Relaxed structures from a DFT study of antisite disorder in Ru2Si (Pnma); long-range order parameter 0.74, where 1 is ordered and 0 random

They can include metastable forms, forms that only their symmetry keeps from distorting, and reference structures, such as a clean host or a free molecule. Many lattices were held, and may come from another functional. Learned potentials proposed many of the starting structures, and made any amorphous part.

A periodic cell (128 Ru and 64 Si atoms), relaxed in PBEsol with the lattice free:
192
Lattice="-10.3727 -4.0266 -7.5092 -10.4262 4.0077 7.5938 0.0408 11.9483 -7.4952" pbc="T T T"
Si -9.999 6.806 -13.07
Si -11.508 4.869 -11.893
Ru -8.903 8.8 -11.926
Si -11.573 8.87 -11.812
Ru -6.929 6.912 -10.847
Ru -12.302 6.937 -10.621
Si -9.365 2.964 -10.466
Si -9.304 6.903 -10.416
Ru -5.208 8.945 -9.797
Ru -10.563 4.959 -9.658
Ru -10.433 8.874 -9.674
Ru -10.599 0.885 -9.552
Ru -15.567 8.798 -9.534
Ru -12.979 9.392 -9.503
Ru -7.899 4.957 -9.203
Ru -7.804 9.056 -9.1
Ru -13.226 4.996 -8.966
Si -11.882 3.04 -8.338
Si -6.784 2.96 -8.297
Si -11.793 6.94 -8.289
Si -6.694 7.06 -8.338
Si -4.404 10.658 -8.257
Si -17.052 10.875 -8.201
Si -1.509 11.123 -8.247
Si -6.964 11.107 -8.067
Ru -9.489 2.98 -7.961
Ru -9.385 7.047 -7.967
Ru -4.257 7.021 -8.047
Si -11.971 11.061 -8.038
Ru -9.403 -1.151 -7.903
Ru -9.494 10.963 -7.929
Ru -14.61 10.923 -7.839
Si -14.845 6.811 -7.711
Ru -6.079 5.073 -7.159
Ru -11.34 8.938 -7.148
Ru -11.362 1.069 -6.999
Ru -16.395 5.032 -6.964
Ru -11.222 4.994 -7.036
Ru -5.835 9.134 -7.022
Si -8.695 5.036 -6.894
Ru -16.27 8.861 -6.879
Si -19.09 8.857 -6.755
Ru -10.983 -3.105 -6.693
Si -13.836 8.947 -6.741
Si -3.348 8.889 -6.722
Si -8.832 9.015 -6.684
Ru -8.936 0.883 -6.63
Si -13.966 0.967 -6.559
Si -13.812 4.834 -6.573
Si -12.906 -1.471 -5.959
Ru -7.598 3.115 -5.894
Ru -2.46 6.92 -5.872
Ru -17.985 10.826 -5.871
Ru -7.492 -1.183 -5.796
Ru -18.066 6.926 -5.765
Ru -12.809 6.947 -5.774
Ru -7.602 6.903 -5.842
Ru -12.76 10.824 -5.708
Ru -2.096 10.809 -5.688
Ru -7.518 10.928 -5.707
Si -4.674 10.93 -5.705
Ru -15.182 2.988 -5.63
Ru -12.476 2.997 -5.569
Si -5.014 3.092 -5.634
Si -9.973 3.077 -5.517
Ru -5.064 6.996 -5.471
Ru -10.167 6.963 -5.414
Ru -15.377 11.143 -5.301
Ru -10.098 11.1 -5.317
Ru -10.581 -0.905 -5.245
Ru -15.452 6.898 -5.157
Si -6.717 0.945 -4.793
Ru -6.257 4.935 -4.655
Ru -11.39 8.961 -4.599
Ru -4.418 0.961 -4.534
Ru -16.6 1.064 -4.532
Si -16.638 4.931 -4.487
Ru -11.35 4.963 -4.514
Si -16.707 8.927 -4.466
Si -6.241 8.919 -4.501
Ru -3.692 12.766 -4.482
Si -11.327 1.21 -4.42
Si -16.856 12.909 -4.405
Si -11.291 12.954 -4.408
Ru -3.525 4.823 -4.32
Ru -8.72 5.037 -4.181
Ru -13.894 8.944 -4.208
Ru -19.217 8.998 -4.232
Ru -8.683 8.961 -4.192
Ru -3.632 9.007 -4.224
Si -6.219 12.866 -4.233
Ru -13.77 1.037 -4.097
Ru -8.906 0.982 -4.121
Ru -19.121 4.941 -4.094
Ru -13.813 4.932 -4.11
Ru -13.689 12.984 -4.107
Ru -8.595 12.933 -4.049
Ru -6.84 2.778 -3.277
Ru -1.66 3.047 -3.273
Ru -6.973 6.901 -3.274
Si -4.085 -1.002 -3.176
Ru -6.807 -0.927 -3.217
Si -12.1 -0.713 -3.178
Ru -17.304 3.025 -3.176
Si -4.25 6.823 -3.198
Ru -17.367 6.947 -3.186
Ru -1.824 6.915 -3.218
Ru -12.129 6.995 -3.246
Ru -12.009 10.978 -3.185
Ru -6.86 10.814 -3.096
Si -4.166 2.899 -2.951
Si -14.713 2.966 -3.026
Ru -12.152 3.016 -3.017
Si -9.245 -1.092 -2.944
Si -14.665 -1.015 -2.945
Si -14.56 6.972 -2.856
Si -9.449 7.028 -2.933
Si -9.328 10.915 -2.88
Si -14.477 10.961 -2.943
Ru -9.462 3.02 -2.786
Si -4.268 10.83 -2.788
Ru -2.851 0.995 -2.251
Ru -5.403 4.771 -2.174
Ru -15.715 9.007 -2.156
Ru -10.666 0.877 -2.055
Ru -15.729 0.999 -2.087
Ru -15.734 5.007 -2.114
Ru -5.369 8.64 -2.064
Ru -10.537 8.95 -2.051
Ru -10.579 5.107 -1.999
Ru -10.443 12.91 -1.989
Ru -5.427 0.823 -1.669
Ru -7.985 4.92 -1.652
Ru -18.311 0.938 -1.559
Ru -8.139 1.091 -1.617
Ru -18.369 4.968 -1.506
Ru -13.119 5.079 -1.455
Ru -13.128 9.033 -1.548
Ru -7.952 8.955 -1.495
Ru -7.818 12.958 -1.474
Ru -13.195 1.01 -1.442
Ru -2.856 5.125 -1.448
Ru -13.022 13.076 -1.422
Ru -1.575 2.903 -0.763
Ru -6.723 2.902 -0.743
Si -17.21 3.008 -0.669
Si -6.948 7.017 -0.709
Si -12.019 7.069 -0.735
Si -12.063 2.995 -0.639
Si -4.417 6.897 -0.578
Si -11.983 10.977 -0.633
Si -6.95 10.964 -0.605
Ru -14.714 3.022 -0.49
Ru -4.255 2.957 -0.408
Ru -14.771 7.079 -0.392
Ru -9.532 10.911 -0.364
Ru -9.504 14.929 -0.41
Ru -9.493 3.146 -0.292
Ru -9.486 6.925 -0.318
Ru -3.354 0.574 0.218
Ru -6.062 5.081 0.408
Ru -16.47 0.914 0.463
Ru -11.314 1.123 0.615
Ru -16.511 5.007 0.574
Si -11.081 5.025 0.573
Ru -11.34 8.91 0.593
Ru -11.175 12.927 0.621
Si -18.981 0.9 0.748
Si -14.184 5.028 0.67
Si -13.973 9.016 0.787
Ru -8.795 1.046 0.934
Ru -5.859 1.048 0.934
Si -8.537 5.022 0.857
Si -8.902 8.96 0.915
Ru -14.041 1.06 1.022
Ru -12.774 3.413 1.702
Ru -12.856 6.652 1.674
Si -15.474 2.935 1.8
Ru -7.491 3.114 1.812
Ru -7.537 6.977 1.776
Ru -4.863 3.135 2.193
Ru -10.127 2.915 2.267
Ru -10.269 6.965 2.264
Ru -10.325 10.95 2.278
Si -11.444 8.999 3.078
Si -11.465 5.032 3.199
Ru -8.734 5.002 3.38
Ru -11.972 2.959 4.337
Ru -6.786 2.991 4.32
Si -9.299 2.992 4.664
Si -9.383 6.998 4.696
Ru -10.615 5.084 5.596

A periodic cell (128 Ru and 64 Si atoms), relaxed in PBEsol with the lattice free:
192
Lattice="5.2437 -12.0649 -0.0886 10.4107 8.0099 -0.0402 -0.1033 0.0628 14.9144" pbc="T T T"
Ru 9.282 -6.923 0.166
Ru 4.321 -7.053 0.348
Ru 9.435 -3.007 0.318
Ru 9.6 1 0.387
Ru 9.44 5.006 0.427
Ru 14.772 -3 0.464
Ru 4.181 -2.933 0.462
Si 4.462 0.861 0.55
Si 7.027 0.991 0.643
Si 6.687 -6.979 0.7
Ru 6.67 -2.997 0.707
Si 12.074 1.037 0.661
Si 1.567 1.065 0.673
Ru 6.619 5.008 0.686
Si 11.902 -3.041 0.764
Si 1.469 -2.988 0.853
Ru 7.884 -8.958 1.508
Ru 7.964 -4.955 1.517
Ru 8.022 2.91 1.542
Ru 13.11 -5.008 1.588
Ru 8.042 -0.974 1.571
Ru 13.172 -0.911 1.554
Ru 2.789 -0.795 1.642
Ru 2.773 -5.09 1.744
Ru 5.285 2.903 1.829
Ru 10.54 -5.267 1.927
Ru 5.394 -4.884 1.999
Ru 10.587 -0.99 2.006
Ru 5.291 -9.084 2.071
Ru 5.435 -1.19 2.103
Ru 10.552 3.125 2.138
Ru 10.498 7.027 2.225
Si 9.353 -7.147 2.737
Ru 9.404 -3.074 2.74
Ru 9.331 1.026 2.842
Ru 4.092 -7.027 2.872
Si 4.138 -3.016 2.898
Si 9.319 5.083 2.936
Si 14.525 -3.114 2.97
Si 4.138 0.956 3.106
Ru 6.885 4.92 3.139
Ru 6.864 -7.059 3.169
Ru 6.996 -3.108 3.227
Ru 12.069 -3.055 3.218
Ru 6.855 0.953 3.18
Ru 12.019 0.966 3.244
Ru 1.686 1.072 3.221
Ru 1.776 -2.979 3.319
Ru 8.707 -5.134 4.035
Ru 8.707 -9.014 4.052
Ru 13.811 -1.058 4.122
Ru 8.607 3.021 4.073
Ru 8.696 -1.116 4.159
Ru 13.672 -5.135 4.336
Si 11.257 -5.035 4.279
Ru 3.73 -4.882 4.348
Si 6.045 2.984 4.253
Si 6.227 -9.032 4.402
Si 6.25 -5.123 4.373
Ru 3.724 -1.126 4.376
Si 6.251 -1.068 4.405
Si 11.299 -1.078 4.358
Si 1.172 -0.973 4.499
Si 11.535 3 4.484
Ru 5.11 -11.065 5.234
Ru 10.359 -7.099 5.15
Ru 5.028 -7.115 5.284
Ru 5.172 1.09 5.323
Ru 10.17 4.859 5.318
Ru 10.191 -3.04 5.403
Ru 10.228 0.962 5.389
Si 7.709 0.902 5.513
Si 4.849 -3.023 5.6
Si 7.592 4.907 5.664
Ru 7.69 -7.009 5.782
Ru 7.545 -3.178 5.842
Ru 2.519 1.045 5.789
Ru 12.873 1.041 5.776
Ru 2.353 -2.989 5.948
Ru 12.914 -2.967 5.9
Si 9.109 -5.134 6.415
Ru 8.779 2.903 6.518
Si 8.835 -8.998 6.587
Si 14.092 -1.02 6.646
Ru 11.721 -5.238 6.746
Ru 5.769 -4.991 6.748
Si 14.173 -4.89 6.677
Ru 8.896 -1.029 6.709
Ru 5.96 -1.035 6.816
Si 3.475 -0.919 6.821
Ru 11.435 -0.949 6.775
Ru 6.06 -9.016 6.876
Si 3.36 -4.988 6.888
Ru 0.901 -0.948 6.924
Ru 11.274 2.983 7.028
Ru 6.093 3.056 6.969
Ru 9.66 -7.002 7.742
Si 9.485 -3.13 7.801
Ru 9.377 4.998 7.786
Ru 4.266 -7.007 7.913
Ru 4.321 1.111 7.938
Ru 4.154 -2.962 7.985
Ru 14.891 -3.025 8.022
Ru 9.715 0.985 8.009
Si 6.71 -6.961 8.084
Si 6.59 -2.972 8.114
Si 6.704 1.015 8.06
Si 12.13 0.984 8.12
Si 1.708 1.12 8.074
Si 12.153 -3.159 8.232
Si 6.811 4.993 8.335
Ru 7.947 -4.908 8.642
Ru 1.426 -2.926 8.551
Ru 7.919 -8.927 8.93
Ru 13.089 -1.078 8.952
Ru 7.814 -0.823 8.963
Ru 7.904 2.909 8.958
Ru 10.432 -1.363 9.136
Ru 2.715 -0.828 9.093
Si 10.602 7.121 9.209
Ru 2.673 -5.092 9.298
Ru 10.59 -4.875 9.291
Ru 13.402 -5.264 9.371
Ru 5.256 -8.839 9.535
Ru 5.344 -5.035 9.496
Ru 10.472 3.104 9.501
Ru 5.285 -0.898 9.571
Ru 5.326 3.288 9.656
Si 9.205 -6.884 10.14
Si 4.565 -2.982 10.374
Ru 7.036 -2.957 10.441
Si 9.45 -3.031 10.425
Si 14.479 -2.826 10.372
Si 3.99 1.05 10.382
Si 9.245 1.102 10.43
Si 9.596 5.073 10.401
Si 3.958 -6.914 10.472
Ru 1.337 0.944 10.541
Ru 11.76 0.865 10.505
Ru 6.911 -6.988 10.605
Ru 6.838 1.103 10.604
Ru 12.09 -3.105 10.738
Si 2.09 -3.014 10.823
Si 7.061 4.902 10.778
Ru 8.681 -0.971 11.449
Ru 8.544 -9.094 11.542
Ru 8.689 -4.948 11.506
Ru 3.494 -1.138 11.641
Ru 13.767 -0.934 11.624
Ru 8.633 3.168 11.595
Si 13.782 -4.896 11.741
Si 6.092 -9.116 11.792
Si 6.303 -4.948 11.757
Si 11.351 -1.052 11.833
Si 6.289 -0.942 11.846
Ru 11.563 3.109 11.835
Si 11.149 -4.99 11.856
Ru 3.849 -4.753 11.883
Si 6.057 2.916 11.907
Si 1.047 -0.904 12.11
Ru 10.193 -7.141 12.502
Ru 4.886 -11.114 12.699
Ru 5.152 -7.023 12.652
Ru 4.891 0.996 12.666
Ru 10.193 0.954 12.746
Ru 10.194 5.207 12.699
Ru 10.142 -2.844 12.77
Si 7.663 -7.253 13.002
Ru 7.354 -2.925 13.084
Si 4.864 -2.813 13.086
Ru 7.595 1.076 13.146
Ru 12.787 1.146 13.084
Ru 2.287 0.998 13.16
Ru 7.537 5.334 13.184
Ru 2.311 -2.991 13.344
Ru 12.763 -2.933 13.351
Si 8.628 -4.84 13.961
Ru 8.8 -0.923 13.959
Si 8.819 3.125 14.033
Si 14.033 -0.972 14.053
Ru 5.75 -4.894 14.205
Si 3.294 -0.895 14.153
Ru 3.726 2.846 14.229
Ru 6.099 -8.966 14.306
Si 3.313 -4.984 14.29
Ru 11.137 -4.911 14.318
Si 13.893 -4.926 14.281
Ru 6.237 3.035 14.25
Ru 11.282 -0.93 14.357
Ru 5.903 -0.788 14.427
Ru 11.219 3.064 14.4
Ru 0.729 -0.939 14.573

A periodic cell (128 Ru and 64 Si atoms), relaxed in PBEsol with the lattice free:
192
Lattice="-10.4342 -8.0441 0.1428 -10.4262 8.0332 0.1703 0.2186 -0.0249 -14.9265" pbc="T T T"
Ru -5.921 -3.087 -14.463
Ru -5.938 0.82 -14.36
Ru -11.171 5.007 -14.442
Ru -11.072 -7.066 -14.35
Ru -16.163 1.006 -14.259
Ru -11.111 0.995 -14.331
Si -8.39 -3.074 -14.221
Si -8.678 5.018 -14.218
Ru -16.386 -3.028 -14.113
Si -13.751 4.994 -14.05
Ru -10.796 -3.072 -13.999
Si -19.034 0.931 -14.003
Si -13.758 0.972 -13.98
Ru -8.694 0.953 -13.962
Ru -3.457 1.02 -13.978
Si -13.886 -2.945 -13.785
Ru -7.46 -5.175 -13.236
Ru -2.151 -1.002 -13.241
Ru -7.337 2.877 -13.208
Ru -12.601 -1.069 -13.061
Ru -17.82 -0.855 -13.096
Ru -12.653 2.965 -13.121
Ru -7.344 -1.027 -12.983
Si -9.967 -5.164 -12.848
Ru -12.54 -5.013 -12.846
Ru -4.68 -0.956 -12.683
Ru -9.974 2.948 -12.732
Ru -4.736 2.934 -12.713
Ru -10.037 6.906 -12.686
Ru -15.258 -1.001 -12.612
Ru -10.002 -0.797 -12.592
Ru -15.263 3.072 -12.625
Si -6.132 -3.01 -12.016
Si -11.299 4.945 -11.987
Ru -11.264 -7.085 -11.867
Si -11.301 1.123 -11.875
Ru -8.195 5.018 -11.912
Ru -16.563 1.024 -11.833
Ru -6.063 0.971 -11.846
Ru -8.826 -3.202 -11.746
Si -16.262 -2.98 -11.663
Si -11.359 -3.036 -11.704
Ru -8.486 1.059 -11.453
Ru -13.657 5.025 -11.542
Ru -13.772 0.923 -11.445
Ru -19.021 0.968 -11.373
Ru -3.281 1.113 -11.423
Ru -13.805 -3.009 -11.297
Ru -6.683 -4.931 -10.71
Ru -1.358 -1.158 -10.662
Ru -6.673 3.138 -10.727
Ru -17.218 -1.038 -10.571
Si -12.239 -0.927 -10.601
Ru -6.316 -1.137 -10.384
Ru -11.675 3.107 -10.405
Si -9.111 3.138 -10.427
Si -9.265 6.934 -10.371
Si -9.215 -5.071 -10.278
Si -8.869 -1.139 -10.346
Si -3.801 -0.979 -10.321
Ru -11.794 -5.104 -10.247
Si -14.733 -1.011 -10.214
Si -3.962 3.041 -10.172
Ru -14.387 3.056 -10.2
Ru -10.501 0.658 -9.552
Ru -10.394 -7.239 -9.384
Ru -10.539 -2.783 -9.442
Ru -15.673 1.016 -9.361
Ru -5.28 1.196 -9.374
Si -5.342 -3.147 -9.31
Si -10.642 5.03 -9.244
Ru -8.164 5.099 -9.211
Ru -15.811 -3.055 -9.127
Ru -7.84 -3.051 -9.038
Ru -13.169 4.983 -8.97
Ru -7.882 0.875 -8.931
Ru -13.097 1.185 -8.917
Ru -2.625 0.912 -8.831
Ru -18.249 1.032 -8.843
Ru -13.108 -3.158 -8.724
Ru -11.962 -1.022 -8.224
Ru -6.761 2.995 -8.232
Si -17.145 -1.046 -8.128
Si -1.312 -0.932 -8.13
Ru -9.605 2.927 -8.067
Si -6.809 -5.113 -8.034
Ru -9.603 -5.002 -7.954
Ru -4.467 -1.083 -8.03
Si -6.849 -1.041 -7.956
Si -12.079 3.074 -7.92
Si -12.041 -5.103 -7.8
Ru -14.582 -0.963 -7.782
Ru -9.452 -0.973 -7.738
Ru -14.76 2.984 -7.702
Ru -4.227 2.972 -7.664
Ru -9.173 7.018 -7.462
Ru -11.291 1.029 -6.894
Ru -11.252 5.073 -6.864
Ru -6.093 -3.091 -6.827
Si -8.639 -3.046 -6.763
Ru -6.08 0.974 -6.818
Ru -11.073 -7.064 -6.683
Si -16.239 -3.324 -6.655
Ru -11.137 -3.018 -6.698
Ru -16.489 0.849 -6.719
Si -8.872 4.787 -6.727
Si -14.005 5.065 -6.664
Si -19.123 1.101 -6.594
Si -8.831 1.1 -6.592
Si -3.663 0.857 -6.549
Si -13.968 1.049 -6.538
Si -13.744 -2.995 -6.375
Ru -2.428 -1.09 -5.824
Ru -7.604 3.044 -5.818
Ru -7.721 -5.105 -5.709
Ru -12.859 -0.932 -5.663
Si -10.236 -4.998 -5.586
Ru -7.666 -1.102 -5.636
Ru -12.926 3.157 -5.626
Ru -12.729 -5.06 -5.393
Si -18.091 -1.181 -5.425
Ru -15.615 -1.361 -5.315
Ru -5.068 -1.15 -5.193
Ru -10.289 -0.876 -5.198
Ru -10.244 2.972 -5.242
Ru -5.007 2.972 -5.109
Ru -15.509 3.094 -5.009
Ru -10.257 7.182 -4.756
Si -11.65 -6.936 -4.415
Ru -9.192 -3.195 -4.352
Ru -6.607 -3.053 -4.37
Si -6.246 1.042 -4.391
Si -11.327 4.939 -4.418
Si -11.605 -2.843 -4.316
Si -16.333 0.927 -4.295
Si -11.421 1.027 -4.34
Ru -8.59 5.018 -4.214
Si -16.598 -3.124 -4.055
Ru -3.543 0.849 -4.073
Ru -13.891 0.954 -4.085
Ru -8.677 1.029 -4.124
Si -14.137 4.988 -4.099
Ru -13.941 -3.098 -3.838
Si -18.871 0.959 -3.787
Si -1.833 -0.892 -3.307
Ru -6.88 -5.218 -3.144
Ru -17.275 -0.97 -3.116
Ru -6.778 -0.919 -3.098
Ru -12.084 2.994 -3.082
Ru -6.97 2.997 -3.114
Ru -12.131 -0.941 -3.021
Si -12.168 -4.953 -2.888
Si -9.406 3.047 -2.909
Si -9.29 -5.013 -2.752
Si -14.583 -1.031 -2.811
Ru -9.308 -1.05 -2.837
Si -4.315 -1.028 -2.799
Si -4.254 2.973 -2.777
Si -14.5 2.893 -2.722
Si -9.138 6.934 -2.642
Ru -10.505 -7.077 -2.358
Ru -5.368 -3.156 -2.14
Ru -10.518 5.049 -2.12
Ru -10.665 -3.179 -2.035
Ru -10.501 1.027 -2.007
Ru -15.694 0.936 -1.925
Ru -5.368 1.076 -1.949
Ru -8.02 -2.976 -1.796
Ru -13.166 5.303 -1.78
Ru -15.752 -3.087 -1.747
Ru -7.971 0.894 -1.495
Ru -2.675 1.328 -1.539
Ru -7.899 5.065 -1.511
Ru -13.1 0.999 -1.408
Ru -18.332 0.896 -1.332
Ru -13.11 -2.988 -1.23
Si -6.738 -5.071 -0.712
Si -1.675 -0.897 -0.716
Ru -6.639 2.98 -0.693
Si -6.877 -1.084 -0.615
Si -12.028 3.045 -0.633
Si -11.919 -1.064 -0.517
Si -17.086 -1.014 -0.55
Ru -9.533 -5.079 -0.383
Ru -4.293 -1.023 -0.371
Ru -9.503 3.044 -0.402
Ru -9.631 7.032 -0.354
Si -11.972 -4.896 -0.298
Ru -9.493 -1.079 -0.3
Ru -14.68 -1.016 -0.281
Ru -14.66 3.075 -0.292
Ru -4.186 3.182 -0.236
